Relaxed crystal structures

La2Ga2Se (R-3m), relaxed in r2SCAN:
{"group": "R-3m", "cell": {"a": 4.296, "c": 24.362}, "sites": [["La", "6c", 0, 0, 0.4099], ["Ga", "6c", 0, 0, 0.1773], ["Se", "3a", 0, 0, 0]]}

La4SeBr5 (C2/m), relaxed in r2SCAN:
{"group": "C2/m", "cell": {"a": 18.881, "b": 4.183, "c": 8.777, "beta": 105.01}, "sites": [["La", "4i", 0.1559, 0, 0.0835], ["La", "4i", 0.4996, 0, 0.2287], ["Se", "2a", 0, 0, 0], ["Br", "2c", 0, 0, 0.5], ["Br", "4i", 0.3286, 0, 0.1741], ["Br", "4i", 0.3328, 0, 0.6559]]}

BaSeF6 (R-3m), relaxed in r2SCAN:
{"group": "R-3m", "cell": {"a": 7.505, "c": 7.31}, "sites": [["Ba", "3a", 0, 0, 0], ["Se", "3b", 0, 0, 0.5], ["F", "18h", 0.1176, 0.8824, 0.6637]]}

BaSeF6 (P1), relaxed in r2SCAN:
{"group": "P1", "cell": {"a": 4.745, "b": 5.112, "c": 5.081, "alpha": 96.3, "beta": 97.58, "gamma": 97.54}, "sites": [["Ba", "1a", 0, 0, 0], ["Se", "1a", 0.5443, 0.4875, 0.488], ["F", "1a", 0.7988, 0.4592, 0.8226], ["F", "1a", 0.4166, 0.7252, 0.7023], ["F", "1a", 0.822, 0.7976, 0.4531], ["F", "1a", 0.2795, 0.5695, 0.2248], ["F", "1a", 0.5386, 0.1337, 0.1532], ["F", "1a", 0.2516, 0.2485, 0.5706]]}

LaBr2F (Pnma), relaxed in r2SCAN:
{"group": "Pnma", "cell": {"a": 8.19, "b": 4.082, "c": 13.976}, "sites": [["La", "4c", 0.218, 0.25, 1.0089], ["Br", "4c", 0.7997, 0.25, 0.8347], ["Br", "4c", 0.5707, 0.25, 0.1017], ["F", "4c", 0.9289, 0.25, 0.0444]]}
